Relaxed point defects in In5Te3P3 (Cm)

Each is one defect in a periodic cell, named by the atoms that it adds and removes. Nearby atoms may have rearranged, and its site needn't be the most stable one. Unless it was free, the lattice is the bulk crystal's, which may come from another functional.

One P vacancy (In25P14Te15, charge -3), relaxed in r2SCAN+rVV10:
54
Lattice="-9.7569 0 6.8826 -8.6147 6.4102 -6.9919 -8.6147 -6.4102 -6.9919" pbc="T T T"
Te -17.203 0.025 -11.632
In -22.045 0.007 -10.354
In -14.719 -0.02 -9.878
Te -18.468 -1.906 -7.85
Te -11.377 -1.951 -7.843
P -21.839 -0.018 -7.849
Te -11.374 1.922 -7.828
Te -18.465 1.956 -7.831
In -15.409 -1.543 -7.261
In -15.416 1.574 -7.236
In -12.319 -4.542 -7.07
In -12.308 4.537 -7.08
In -8.63 -1.932 -6.993
In -8.616 1.905 -6.992
Te -19.598 0.011 -4.713
Te -12.292 -0.009 -4.684
P -16.047 -2.081 -4.564
P -23.39 -2.028 -4.551
P -12.348 -4.326 -4.473
P -23.399 2.014 -4.508
P -16.042 2.092 -4.529
P -12.35 4.343 -4.485
P -8.68 -2.07 -4.419
P -8.668 2.101 -4.418
In -20.987 -2.274 -3.775
In -20.991 2.286 -3.754
In -13.685 -2.291 -3.681
In -13.662 2.299 -3.695
In -17.272 -4.068 -3.605
In -9.941 -4.149 -3.598
In -6.231 -2.291 -3.6
In -6.222 2.298 -3.593
In -17.266 4.097 -3.621
In -9.939 4.191 -3.622
In -17.024 -0.004 -3.383
In -9.752 0.019 -3.324
Te -13.7 -1.964 -0.888
Te -13.639 1.895 -0.922
Te -17.418 -4.514 -0.823
Te -6.394 -1.847 -0.839
P -16.955 -0.021 -0.849
P -9.559 -0.009 -0.82
P -2.182 0.005 -0.793
Te -6.406 1.852 -0.835
Te -17.396 4.478 -0.829
In -14.651 -4.515 -0.073
In -10.939 -1.972 -0.091
In -10.881 1.999 -0.11
In -14.615 4.437 -0.105
Te -14.689 0.003 2.201
Te -7.374 0.009 2.335
P -11.066 -2.063 2.505
P -11.055 2.081 2.485
In -12.187 0.019 3.581

One P vacancy (In25P14Te15, charge +1), relaxed in r2SCAN+rVV10:
54
Lattice="-9.7569 0 6.8826 -8.6147 6.4102 -6.9919 -8.6147 -6.4102 -6.9919" pbc="T T T"
Te -17.26 -0.024 -11.685
In -14.661 0.006 -10.696
In -22.046 0.027 -10.313
Te -18.66 -1.899 -7.844
Te -11.345 -1.885 -7.804
P -21.824 0.052 -7.808
Te -18.643 1.859 -7.848
Te -11.308 1.903 -7.8
In -15.889 -1.505 -7.056
In -15.88 1.44 -7.063
In -12.281 -4.456 -7.021
In -12.294 4.459 -6.993
Te -19.575 0.005 -4.714
Te -12.256 0.031 -4.696
P -23.305 -2.139 -4.533
P -15.99 -2.01 -4.486
P -15.986 1.997 -4.49
P -23.311 2.165 -4.537
P -12.35 -4.314 -4.44
P -8.67 -2.083 -4.438
P -8.663 2.067 -4.447
P -12.358 4.345 -4.414
In -17.219 -4.128 -3.763
In -17.213 4.121 -3.774
In -20.878 -2.272 -3.692
In -13.585 -2.233 -3.65
In -20.885 2.283 -3.688
In -9.951 -4.115 -3.618
In -6.293 -2.268 -3.55
In -13.604 2.27 -3.626
In -6.282 2.274 -3.579
In -9.951 4.087 -3.613
In -17.081 -0.005 -3.291
In -9.732 -0.004 -3.322
Te -17.394 -4.471 -0.962
Te -17.358 4.472 -0.967
Te -13.655 -1.865 -0.86
Te -6.415 -2.33 -0.753
P -16.865 -0.022 -0.8
P -9.461 -0.009 -0.825
Te -13.686 1.916 -0.83
Te -6.4 2.272 -0.785
P -2.267 -0.007 -0.719
In -14.662 -4.433 -0.157
In -14.625 4.51 -0.154
In -18.345 -1.916 -0.135
In -10.898 -1.933 -0.1
In -18.302 1.916 -0.142
In -10.916 1.903 -0.098
Te -7.268 0 2.205
Te -14.671 -0.01 2.362
P -11.035 -2.063 2.485
P -11.04 2.064 2.487
In -12.099 0.001 3.642

One P vacancy (In25P14Te15, charge -1), relaxed in r2SCAN+rVV10:
54
Lattice="-9.7569 0 6.8826 -8.6147 6.4102 -6.9919 -8.6147 -6.4102 -6.9919" pbc="T T T"
Te -17.075 -0.016 -11.52
In -22.03 0.005 -10.269
In -14.851 0.032 -9.612
Te -18.593 -1.937 -7.855
Te -18.571 1.946 -7.861
Te -11.381 -1.932 -7.788
P -21.845 0.014 -7.756
Te -11.358 1.914 -7.789
In -15.634 -1.9 -7.397
In -15.654 1.915 -7.418
In -12.28 -4.539 -7.043
In -12.244 4.53 -7.042
P -15.953 -2.046 -4.68
Te -19.612 0.004 -4.73
P -15.943 2.016 -4.699
Te -12.273 0.01 -4.639
P -12.333 -4.353 -4.45
P -8.634 -2.073 -4.451
P -12.331 4.364 -4.451
P -23.425 1.963 -4.376
P -8.624 2.07 -4.445
P -23.435 -1.934 -4.34
In -17.234 -4.06 -3.765
In -17.226 4.041 -3.78
In -9.914 -4.145 -3.654
In -20.979 -2.26 -3.71
In -13.624 -2.295 -3.665
In -20.982 2.271 -3.709
In -13.623 2.311 -3.663
In -6.191 -2.257 -3.627
In -6.2 2.28 -3.588
In -9.918 4.133 -3.637
In -17.032 -0.016 -3.477
In -9.711 -0.002 -3.331
Te -17.391 -4.472 -0.965
Te -17.381 4.441 -0.963
Te -13.749 -1.95 -0.864
Te -6.353 -1.744 -0.857
P -16.924 -0.03 -0.939
Te -13.764 1.976 -0.86
P -9.587 0 -0.817
Te -6.385 1.714 -0.835
P -2.133 0.01 -0.741
In -18.364 -1.924 -0.154
In -10.997 -1.94 -0.098
In -18.332 1.892 -0.148
In -10.999 1.951 -0.114
In -14.695 -4.508 0.011
In -14.691 4.545 0.035
Te -14.605 0.02 2.212
Te -7.306 -0.009 2.319
P -11.061 -2.087 2.49
P -11.063 2.098 2.481
In -12.101 0.011 3.626

One P vacancy (In25P14Te15, charge -2, atomic moments summing to 0.6 μB), relaxed in r2SCAN+rVV10:
54
Lattice="-9.7569 0 6.8826 -8.6147 6.4102 -6.9919 -8.6147 -6.4102 -6.9919" pbc="T T T"
Te -17.144 -0.002 -11.585
In -22.038 0.003 -10.308
In -14.753 0.032 -9.83
Te -18.528 -1.924 -7.847
Te -11.382 -1.943 -7.811
P -21.841 -0.003 -7.798
Te -18.52 1.947 -7.845
Te -11.367 1.923 -7.81
In -15.53 1.702 -7.354
In -15.502 -1.692 -7.324
In -12.31 -4.544 -7.055
In -12.285 4.533 -7.057
Te -19.605 0.005 -4.716
Te -12.289 0.003 -4.665
P -15.996 -2.062 -4.61
P -15.986 2.044 -4.617
P -12.342 -4.343 -4.459
P -23.401 2.02 -4.462
P -12.341 4.351 -4.464
P -8.659 -2.074 -4.434
P -23.413 -1.997 -4.447
P -8.65 2.083 -4.431
In -17.253 -4.064 -3.686
In -20.981 -2.269 -3.737
In -13.651 -2.294 -3.666
In -20.978 2.282 -3.731
In -13.643 2.304 -3.67
In -17.24 4.061 -3.71
In -9.931 -4.148 -3.622
In -6.217 -2.259 -3.603
In -6.224 2.281 -3.569
In -9.933 4.154 -3.618
In -17.024 -0.009 -3.422
In -9.739 0.006 -3.331
Te -17.403 -4.49 -0.894
Te -13.72 -1.948 -0.874
P -16.937 -0.023 -0.888
Te -13.705 1.938 -0.883
Te -17.393 4.459 -0.906
Te -6.384 -1.819 -0.835
P -9.575 -0.003 -0.823
P -2.162 0.006 -0.761
Te -6.41 1.789 -0.818
In -10.961 -1.96 -0.098
In -18.375 -1.926 -0.13
In -18.353 1.9 -0.128
In -10.94 1.979 -0.114
In -14.668 -4.503 -0.047
In -14.66 4.494 -0.036
Te -14.647 0.018 2.214
Te -7.339 0 2.33
P -11.059 -2.073 2.495
P -11.06 2.088 2.483
In -12.142 0.014 3.609

One Te vacancy (In25P15Te14, charge +2), relaxed in r2SCAN+rVV10:
54
Lattice="-9.7569 0 6.8826 -8.6147 6.4102 -6.9919 -8.6147 -6.4102 -6.9919" pbc="T T T"
In -22.023 0.015 -10.29
In -14.259 0.018 -10.159
Te -18.646 -1.917 -7.899
Te -18.646 1.872 -7.902
Te -11.295 -1.915 -7.832
P -21.791 0.001 -7.799
Te -11.294 1.9 -7.834
P -14.528 0.014 -7.712
In -12.214 -4.489 -7.097
In -15.909 -1.976 -7.056
In -12.222 4.477 -7.087
In -15.921 1.988 -7.045
Te -19.578 0.001 -4.765
Te -12.251 0.01 -4.713
P -12.351 -4.338 -4.497
P -23.347 -2.081 -4.534
P -16.041 -2.078 -4.48
P -8.592 -2.023 -4.497
P -8.591 2.033 -4.498
P -23.33 2.107 -4.543
P -16.045 2.104 -4.465
P -12.377 4.349 -4.49
In -20.901 -2.28 -3.737
In -13.628 -2.248 -3.688
In -20.887 2.292 -3.734
In -13.638 2.26 -3.668
In -17.264 -4.154 -3.648
In -10.126 -3.723 -3.551
In -6.205 -2.248 -3.584
In -6.211 2.269 -3.573
In -10.139 3.728 -3.562
In -17.257 4.189 -3.627
In -17.09 0.01 -3.367
In -9.738 0.005 -3.329
Te -13.708 -1.92 -0.896
P -16.842 0.001 -0.87
Te -13.718 1.908 -0.881
Te -17.399 -4.528 -0.841
Te -6.362 -1.884 -0.826
P -9.52 -0.011 -0.827
P -2.162 -0.011 -0.768
Te -6.361 1.877 -0.818
Te -17.407 4.535 -0.814
In -18.305 -1.912 -0.212
In -18.304 1.917 -0.214
In -14.645 -4.493 -0.148
In -10.978 -1.916 -0.09
In -10.986 1.885 -0.082
In -14.646 4.497 -0.14
Te -14.653 0.013 2.224
Te -7.289 0.014 2.298
P -11.033 -2.05 2.485
P -11.049 2.058 2.486
In -12.15 0.001 3.607

One Te vacancy (In25P15Te14, charge -2), loosely relaxed in r2SCAN+rVV10:
54
Lattice="-9.7569 0 6.8826 -8.6147 6.4102 -6.9919 -8.6147 -6.4102 -6.9919" pbc="T T T"
In -15.663 -0.007 -10.488
In -21.918 0.021 -10.351
P -14.694 0.006 -8.088
Te -18.648 -1.97 -7.882
Te -18.633 1.932 -7.919
Te -11.32 -1.906 -7.798
P -21.854 -0.004 -7.826
Te -11.319 1.909 -7.789
In -15.94 1.924 -7.056
In -12.22 -4.488 -6.991
In -15.947 -1.899 -7.041
In -8.575 1.897 -6.96
In -12.217 4.503 -6.991
Te -19.578 0.003 -4.717
Te -12.258 0.011 -4.668
P -15.925 -2.08 -4.454
P -23.527 -1.943 -4.49
P -23.526 1.914 -4.487
P -15.912 2.13 -4.461
P -12.066 -4.368 -4.417
P -8.654 -2.032 -4.424
P -8.666 2.032 -4.4
P -12.069 4.415 -4.418
In -9.389 -4.456 -3.828
In -9.397 4.454 -3.771
In -17.29 -4.098 -3.67
In -13.461 -2.356 -3.665
In -6.229 -2.289 -3.68
In -21.07 -2.204 -3.719
In -21.071 2.202 -3.713
In -6.241 2.276 -3.658
In -13.45 2.392 -3.666
In -17.287 4.13 -3.645
In -17.015 0.031 -3.372
In -9.725 -0.007 -3.291
Te -17.413 -4.469 -0.868
Te -13.705 -1.959 -0.882
Te -6.329 -1.924 -0.855
P -16.879 0.017 -0.865
Te -13.708 1.933 -0.897
P -9.555 -0.02 -0.776
Te -6.337 1.934 -0.836
Te -17.419 4.493 -0.833
P -2.169 0.006 -0.749
In -14.668 -4.508 -0.056
In -10.963 -1.966 -0.08
In -18.328 -1.872 -0.1
In -10.97 1.922 -0.078
In -14.661 4.489 -0.056
Te -14.607 0.005 2.25
Te -7.301 0.009 2.342
P -11.102 -2.13 2.518
P -11.108 2.12 2.513
In -12.117 -0.001 3.628

One Te vacancy (In25P15Te14, charge -1, atomic moments summing to 0.5 μB), relaxed in r2SCAN+rVV10:
54
Lattice="-9.7569 0 6.8826 -8.6147 6.4102 -6.9919 -8.6147 -6.4102 -6.9919" pbc="T T T"
In -15.492 -0.007 -10.466
In -21.963 0.018 -10.34
P -14.635 0.01 -8.038
Te -18.626 -1.933 -7.874
Te -18.614 1.901 -7.889
Te -11.321 -1.912 -7.791
P -21.842 -0.002 -7.823
Te -11.319 1.904 -7.788
In -12.215 -4.501 -7.021
In -15.909 -1.904 -7.035
In -15.904 1.925 -7.032
In -12.214 4.502 -7.022
Te -19.573 -0.004 -4.713
Te -12.249 0.012 -4.678
P -15.921 -2.082 -4.452
P -23.522 -1.964 -4.502
P -23.513 1.943 -4.505
P -12.116 -4.388 -4.435
P -8.661 -2.08 -4.421
P -15.914 2.129 -4.442
P -8.661 2.082 -4.413
P -12.12 4.423 -4.438
In -9.533 -4.437 -3.754
In -17.291 -4.098 -3.673
In -13.461 -2.342 -3.662
In -6.231 -2.281 -3.666
In -21.066 -2.198 -3.707
In -21.058 2.197 -3.705
In -13.454 2.375 -3.655
In -9.528 4.448 -3.74
In -6.238 2.267 -3.648
In -17.29 4.139 -3.645
In -17.012 0.025 -3.358
In -9.727 0.001 -3.302
Te -17.413 -4.481 -0.87
Te -13.696 -1.956 -0.883
Te -13.699 1.935 -0.886
Te -6.33 -1.923 -0.848
P -16.877 0.01 -0.846
P -9.543 -0.013 -0.789
P -2.164 -0.001 -0.781
Te -6.338 1.924 -0.833
Te -17.42 4.507 -0.832
In -14.671 -4.506 -0.079
In -10.955 -1.96 -0.094
In -18.328 -1.892 -0.105
In -18.327 1.911 -0.099
In -10.961 1.932 -0.089
In -14.666 4.494 -0.075
Te -14.623 0.001 2.23
Te -7.315 0.013 2.324
P -11.1 -2.138 2.501
P -11.11 2.135 2.499
In -12.117 0 3.593

One In vacancy (In24P15Te15, charge -3), loosely relaxed in r2SCAN+rVV10:
54
Lattice="-9.7569 0 6.8826 -8.6147 6.4102 -6.9919 -8.6147 -6.4102 -6.9919" pbc="T T T"
Te -17.288 0.165 -11.518
In -21.946 0.113 -10.372
In -14.794 0.008 -10.311
Te -18.609 1.967 -8.073
Te -18.646 -1.943 -7.889
Te -11.274 -1.955 -7.811
P -21.836 0.002 -7.837
P -14.493 0.029 -7.79
Te -11.287 1.916 -7.812
In -15.913 -1.9 -7.071
In -16.038 1.904 -7.105
In -12.242 4.497 -7.031
In -12.234 -4.49 -6.872
In -8.552 -1.889 -6.848
Te -19.603 0.016 -4.767
Te -12.259 -0.005 -4.652
P -23.347 -2.053 -4.509
P -15.996 -2.069 -4.486
P -23.357 2.076 -4.509
P -15.994 2.077 -4.486
P -8.799 -2.34 -4.362
P -8.66 2.03 -4.416
P -12.3 4.356 -4.45
P -12.074 -4.304 -4.345
In -17.263 -4.125 -3.672
In -13.55 -2.385 -3.706
In -20.92 -2.259 -3.702
In -6.377 -2.292 -3.67
In -20.944 2.3 -3.719
In -13.569 2.29 -3.681
In -17.264 4.131 -3.669
In -9.821 4.208 -3.731
In -6.242 2.286 -3.626
In -9.667 -0.152 -3.357
In -17.088 0.005 -3.373
Te -17.384 -4.47 -0.896
Te -13.693 -1.936 -0.896
P -16.9 -0.004 -0.869
Te -13.709 1.942 -0.886
Te -17.41 4.51 -0.876
Te -6.341 -1.954 -0.847
P -9.556 -0.035 -0.825
P -2.212 0.018 -0.767
Te -6.342 1.933 -0.834
In -14.641 -4.487 -0.098
In -10.912 -2.032 -0.126
In -18.303 1.919 -0.108
In -10.944 1.904 -0.128
In -14.658 4.513 -0.098
Te -14.686 -0.013 2.253
Te -7.302 0.001 2.315
P -11.064 -2.045 2.492
P -11.06 2.072 2.471
In -12.171 0.017 3.619

One In vacancy (In24P15Te15, charge -2, atomic moments summing to 0.6 μB), loosely relaxed in r2SCAN+rVV10:
54
Lattice="-9.7569 0 6.8826 -8.6147 6.4102 -6.9919 -8.6147 -6.4102 -6.9919" pbc="T T T"
Te -17.413 0.424 -11.214
In -21.965 0.112 -10.382
In -14.746 0.03 -10.298
Te -18.567 1.811 -8.102
Te -18.643 -1.981 -7.87
Te -11.271 -1.953 -7.831
P -21.837 -0.007 -7.85
P -14.464 -0.004 -7.772
Te -11.287 1.907 -7.819
In -15.962 1.888 -7.066
In -15.907 -1.921 -7.048
In -12.245 4.484 -7.042
In -12.217 -4.5 -6.902
In -8.557 -1.896 -6.859
Te -19.593 0.032 -4.776
Te -12.261 -0.004 -4.674
P -16.005 -2.072 -4.466
P -23.377 -2.048 -4.526
P -23.35 2.095 -4.514
P -16.006 2.098 -4.461
P -12.305 4.365 -4.459
P -12.083 -4.316 -4.365
P -8.797 -2.322 -4.364
P -8.661 2.076 -4.423
In -17.282 -4.127 -3.656
In -13.551 -2.384 -3.723
In -6.374 -2.277 -3.674
In -20.941 -2.25 -3.726
In -20.937 2.306 -3.718
In -13.561 2.289 -3.686
In -17.277 4.165 -3.659
In -9.837 4.239 -3.712
In -6.245 2.279 -3.614
In -9.675 -0.122 -3.384
In -17.089 0.008 -3.361
Te -17.386 -4.479 -0.868
Te -13.666 -1.953 -0.908
P -16.892 -0.011 -0.858
P -9.529 -0.045 -0.855
Te -13.713 1.918 -0.894
Te -6.355 -1.96 -0.846
P -2.208 -0.009 -0.793
Te -6.336 1.921 -0.827
Te -17.42 4.518 -0.837
In -10.887 -2.055 -0.214
In -14.637 -4.495 -0.102
In -18.303 1.914 -0.114
In -10.955 1.866 -0.124
In -14.655 4.498 -0.121
Te -14.688 -0.005 2.238
Te -7.318 0.013 2.308
P -11.048 -2.068 2.428
P -11.075 2.074 2.468
In -12.172 0.003 3.582

One interstitial P atom (In25P16Te15, charge +1), loosely relaxed in r2SCAN+rVV10:
56
Lattice="-9.7569 0 6.8826 -8.6147 6.4102 -6.9919 -8.6147 -6.4102 -6.9919" pbc="T T T"
Te -17.195 0.007 -11.65
In -22.01 0.026 -10.297
In -14.689 -0.025 -10.304
Te -18.595 -1.977 -7.823
Te -11.283 -1.921 -7.8
P -14.449 -0.073 -7.809
P -21.799 -0.046 -7.799
Te -18.712 1.793 -7.832
Te -11.288 1.876 -7.712
In -15.893 1.818 -7.061
In -12.245 -4.476 -7.005
In -15.866 -1.993 -7.044
In -11.991 4.515 -6.93
Te -19.598 0.016 -4.716
Te -12.344 -0.008 -4.744
P -23.335 -2.078 -4.539
P -16 -2.069 -4.472
P -23.344 2.048 -4.508
P -15.989 2.077 -4.503
P -8.607 2.142 -4.505
P -12.307 -4.326 -4.429
P -8.631 -2.083 -4.447
P -12.301 4.353 -4.393
In -17.256 4.177 -3.852
In -20.928 -2.259 -3.7
In -13.594 -2.287 -3.654
In -6.205 -2.257 -3.703
In -13.582 2.289 -3.661
In -17.215 -4.133 -3.641
In -9.902 -4.124 -3.601
In -9.755 0.053 -3.602
In -20.963 2.229 -3.606
In -6.218 2.284 -3.62
In -9.89 4.148 -3.617
In -17.081 0.016 -3.37
P -9.958 -0.087 -1.082
Te -17.346 4.497 -1.012
Te -17.402 -4.545 -0.878
Te -13.88 -1.981 -0.87
Te -6.09 -2.015 -0.887
P -16.869 0.005 -0.869
Te -6.371 1.832 -0.855
Te -13.696 1.872 -0.884
P -2.091 0.084 -0.714
P -8.683 -1.702 -0.535
In -18.289 -1.937 -0.153
In -18.27 1.96 -0.201
In -14.676 -4.591 -0.082
In -14.65 4.449 -0.129
In -11.014 1.964 0.05
In -11.287 -2.122 0.087
Te -14.624 0.028 2.224
Te -7.253 0.054 2.258
P -11.139 -2.079 2.617
P -11.033 2.062 2.587
In -12.183 0.027 3.691

One interstitial P atom (In25P16Te15, charge +3), loosely relaxed in r2SCAN+rVV10:
56
Lattice="-9.7569 0 6.8826 -8.6147 6.4102 -6.9919 -8.6147 -6.4102 -6.9919" pbc="T T T"
Te -17.187 -0.032 -11.658
In -21.948 0.023 -10.485
In -14.717 0.008 -10.251
P -22.115 0.079 -7.882
Te -18.522 2.003 -7.906
Te -18.683 -1.9 -7.829
Te -11.337 -1.874 -7.831
P -14.433 -0.126 -7.765
Te -11.31 1.911 -7.747
In -12.28 -4.467 -7.104
In -15.947 -1.982 -7.052
In -12.24 4.499 -7.012
In -15.658 1.846 -6.939
P -20.664 1.233 -6.692
Te -12.261 0.01 -4.685
Te -19.675 -0.003 -4.613
P -12.346 -4.283 -4.509
P -23.402 -2.094 -4.45
P -16.014 -2.105 -4.476
P -8.672 -2.051 -4.419
P -23.403 2.094 -4.436
P -15.97 2.103 -4.428
P -8.658 2.055 -4.423
P -12.292 4.316 -4.426
In -9.931 -4.153 -3.816
In -21.013 -2.428 -3.691
In -13.597 -2.242 -3.668
In -17.255 4.159 -3.659
In -17.284 -4.13 -3.632
In -6.281 -2.238 -3.554
In -6.271 2.22 -3.578
In -13.559 2.277 -3.608
In -21.008 2.378 -3.609
In -9.881 4.118 -3.616
In -16.907 -0.006 -3.354
In -9.769 0.01 -3.303
Te -17.543 -4.536 -0.865
Te -13.719 -1.891 -0.89
P -16.938 0 -0.868
Te -17.345 4.524 -0.88
Te -6.409 -1.949 -0.766
P -9.488 0.02 -0.805
P -2.204 0.011 -0.762
Te -6.411 1.844 -0.806
Te -13.681 1.86 -0.842
In -18.378 -1.911 -0.121
In -10.939 1.923 -0.08
In -18.319 1.957 -0.113
In -14.899 -4.299 -0.005
In -10.989 -1.821 -0.047
In -14.662 4.331 0.015
Te -14.68 -0.021 2.243
Te -7.299 0.023 2.347
P -11.051 -2.073 2.514
P -11.049 2.026 2.489
In -12.178 -0.013 3.616

One interstitial P atom (In25P16Te15, charge -1), loosely relaxed in r2SCAN+rVV10:
56
Lattice="-9.7569 0 6.8826 -8.6147 6.4102 -6.9919 -8.6147 -6.4102 -6.9919" pbc="T T T"
Te -17.138 -0.017 -11.634
In -21.967 0.049 -10.304
In -14.63 -0.001 -10.27
Te -18.639 -1.875 -7.813
Te -11.278 -1.902 -7.781
P -14.332 -0.122 -7.776
P -22.01 -0.045 -7.793
Te -11.313 1.927 -7.78
Te -19.61 1.723 -7.69
In -15.894 -1.938 -7.059
In -15.676 1.865 -7.133
In -12.232 -4.451 -6.959
In -12.031 4.572 -7.012
Te -12.231 0.011 -4.652
P -8.579 -1.981 -4.561
Te -19.596 -0.029 -4.646
P -15.958 2.085 -4.554
P -23.334 -2.097 -4.482
P -15.963 -2.061 -4.481
P -23.34 2.099 -4.501
P -12.2 -4.301 -4.381
P -8.637 2.075 -4.405
P -12.273 4.375 -4.429
In -17.243 4.139 -3.765
In -17.236 -4.114 -3.687
In -20.912 -2.299 -3.656
In -20.919 2.298 -3.693
In -13.57 2.313 -3.671
In -9.715 -4.083 -3.588
In -13.551 -2.278 -3.621
In -6.22 -2.225 -3.587
In -6.229 2.266 -3.571
In -9.874 4.146 -3.594
In -17.029 0.041 -3.397
In -9.7 -0.025 -3.298
P -8.891 -3.352 -1.301
Te -17.457 4.483 -0.952
Te -17.414 -4.456 -0.907
Te -13.977 -1.795 -0.889
P -16.855 0.109 -0.901
Te -13.703 1.955 -0.886
Te -6.088 -1.849 -0.805
P -9.642 -0.063 -0.781
Te -6.371 1.873 -0.793
P -2.06 0.138 -0.72
In -18.266 -1.829 -0.22
In -14.701 -4.423 -0.098
In -11.222 -1.918 -0.079
In -18.359 1.932 -0.117
In -10.962 1.948 -0.102
In -14.778 4.443 -0.052
Te -14.599 0.04 2.271
Te -7.261 0.026 2.296
P -11.072 -2.026 2.519
P -11.028 2.082 2.485
In -12.102 0.049 3.67

One interstitial P atom (In25P16Te15, charge -3), loosely relaxed in r2SCAN+rVV10:
56
Lattice="-9.7569 0 6.8826 -8.6147 6.4102 -6.9919 -8.6147 -6.4102 -6.9919" pbc="T T T"
Te -17.387 -0.091 -11.746
P -14.125 1.97 -10.159
In -15.122 -0.632 -10.087
P -21.7 0.106 -8.229
Te -11.259 1.879 -8.061
Te -18.63 -2.018 -7.896
Te -11.237 -1.945 -7.857
Te -18.598 1.828 -7.855
P -14.527 -0.28 -7.601
In -12.211 -4.484 -7.159
In -12.271 4.396 -7.184
In -15.833 1.781 -7.042
In -8.622 1.849 -6.978
In -15.973 -2.139 -6.816
P -22.792 1.48 -5.063
P -22.97 -0.684 -4.981
Te -12.337 0.038 -4.831
P -12.258 -4.32 -4.586
Te -19.398 -0.403 -4.627
P -12.352 4.211 -4.592
P -8.754 -2.048 -4.422
P -16.032 1.974 -4.446
P -8.573 2.03 -4.422
P -15.991 -2.226 -4.268
In -20.549 2.035 -4.009
In -21.568 -2.607 -3.757
In -9.889 -4.18 -3.653
In -13.518 -2.299 -3.747
In -9.969 4.004 -3.708
In -17.232 4.076 -3.691
In -13.363 6.386 -3.681
In -17.36 -4.251 -3.586
In -13.645 2.24 -3.634
In -6.386 -2.151 -3.489
In -6.146 2.855 -3.454
In -9.84 0.061 -3.425
In -17.03 -0.089 -3.248
Te -13.584 -1.786 -0.972
P -2.226 -0.065 -0.869
P -9.546 0.01 -0.929
Te -17.37 4.418 -0.926
Te -17.366 -4.544 -0.795
P -16.821 -0.02 -0.757
Te -6.354 1.784 -0.75
Te -13.734 2.056 -0.805
In -14.552 -4.397 -0.55
Te -6.463 -1.94 -0.608
In -14.601 4.755 -0.325
In -10.844 -1.966 -0.146
In -18.311 -1.922 -0.105
In -10.969 1.871 -0.049
Te -7.384 -0.029 2.265
P -10.993 -2.105 2.416
Te -14.801 0.065 2.362
P -11.108 2.038 2.498
In -12.227 -0.068 3.499

One interstitial P atom (In25P16Te15, charge +2, atomic moments summing to 0.5 μB), loosely relaxed in r2SCAN+rVV10:
56
Lattice="-9.7569 0 6.8826 -8.6147 6.4102 -6.9919 -8.6147 -6.4102 -6.9919" pbc="T T T"
Te -17.184 -0.042 -11.653
In -22.009 0.017 -10.561
In -14.706 0.002 -10.258
P -22.221 0.112 -8.004
Te -18.536 1.997 -7.912
Te -18.696 -1.88 -7.823
Te -11.355 -1.88 -7.783
P -14.451 -0.113 -7.762
Te -11.293 1.898 -7.788
In -12.27 -4.473 -7.093
In -15.957 -1.968 -7.024
In -8.636 -1.894 -6.977
In -12.217 4.471 -7.028
P -20.817 1.331 -6.923
In -15.706 1.836 -6.909
Te -12.245 0.016 -4.677
Te -19.53 -0.043 -4.573
P -12.331 -4.291 -4.504
P -23.381 2.083 -4.458
P -23.339 -2.078 -4.441
P -16.003 -2.097 -4.446
P -8.659 -2.061 -4.396
P -15.984 2.042 -4.386
P -8.644 2.064 -4.412
P -12.298 4.306 -4.441
In -9.919 -4.159 -3.78
In -20.923 -2.332 -3.654
In -13.585 -2.247 -3.671
In -20.944 2.27 -3.687
In -17.262 4.119 -3.666
In -17.281 -4.136 -3.643
In -13.569 2.271 -3.609
In -6.242 2.251 -3.584
In -9.892 4.115 -3.602
In -6.258 -2.261 -3.542
In -16.991 -0.049 -3.252
In -9.748 0.012 -3.29
Te -17.58 -4.532 -0.871
Te -13.745 -1.814 -0.907
Te -17.341 4.489 -0.882
Te -6.394 -1.97 -0.755
P -16.864 -0.027 -0.758
P -9.495 0.027 -0.791
P -2.197 0.008 -0.757
Te -13.672 1.892 -0.835
Te -6.405 1.864 -0.81
In -11.004 -1.822 -0.055
In -18.311 1.918 -0.104
In -10.935 1.94 -0.062
In -14.942 -4.23 -0.03
In -14.644 4.375 0.015
Te -14.67 -0.025 2.273
Te -7.359 -0.003 2.29
P -11.061 -2.092 2.507
P -11.057 2.043 2.508
In -12.158 -0.018 3.619

One interstitial P atom (In25P16Te15, charge -2, atomic moments summing to 0.5 μB), loosely relaxed in r2SCAN+rVV10:
56
Lattice="-9.7569 0 6.8826 -8.6147 6.4102 -6.9919 -8.6147 -6.4102 -6.9919" pbc="T T T"
Te -17.37 -0.105 -11.714
P -14.065 1.993 -10.16
In -15.12 -0.475 -10.048
P -21.714 0.08 -8.21
Te -11.245 1.865 -8.038
Te -18.683 -2.025 -7.894
Te -11.29 -1.951 -7.871
Te -18.613 1.835 -7.865
P -14.568 -0.316 -7.584
In -12.255 -4.51 -7.161
In -12.286 4.381 -7.177
In -15.858 1.767 -7.03
In -8.6 1.871 -6.972
In -16.024 -2.182 -6.835
P -22.742 1.459 -5.067
P -23.007 -0.726 -4.937
Te -12.307 0.046 -4.791
Te -19.335 -0.337 -4.685
P -12.276 -4.331 -4.594
P -12.358 4.211 -4.587
P -8.781 -2.05 -4.446
P -16.029 1.978 -4.439
P -8.522 2.067 -4.415
P -15.996 -2.237 -4.285
In -20.527 2.062 -3.969
In -21.349 -2.413 -3.797
In -9.913 -4.178 -3.659
In -13.517 -2.301 -3.746
In -9.982 3.99 -3.699
In -17.222 4.095 -3.699
In -13.378 6.38 -3.666
In -17.38 -4.244 -3.574
In -13.644 2.242 -3.63
In -6 2.8 -3.557
In -6.43 -2.172 -3.5
In -9.787 0.082 -3.409
In -16.988 -0.096 -3.237
Te -13.608 -1.806 -0.971
P -9.552 0.015 -0.906
Te -17.372 4.441 -0.93
Te -17.381 -4.551 -0.784
P -2.234 -0.076 -0.839
Te -6.377 1.78 -0.824
Te -13.765 2.02 -0.806
P -16.839 -0.034 -0.748
Te -6.48 -1.964 -0.622
In -14.563 -4.417 -0.546
In -14.606 4.714 -0.324
In -10.867 -1.964 -0.152
In -18.343 -1.932 -0.133
In -11.006 1.86 -0.055
Te -14.781 0.008 2.339
Te -7.39 -0.005 2.251
P -10.99 -2.087 2.417
P -11.142 2.03 2.504
In -12.24 -0.083 3.536
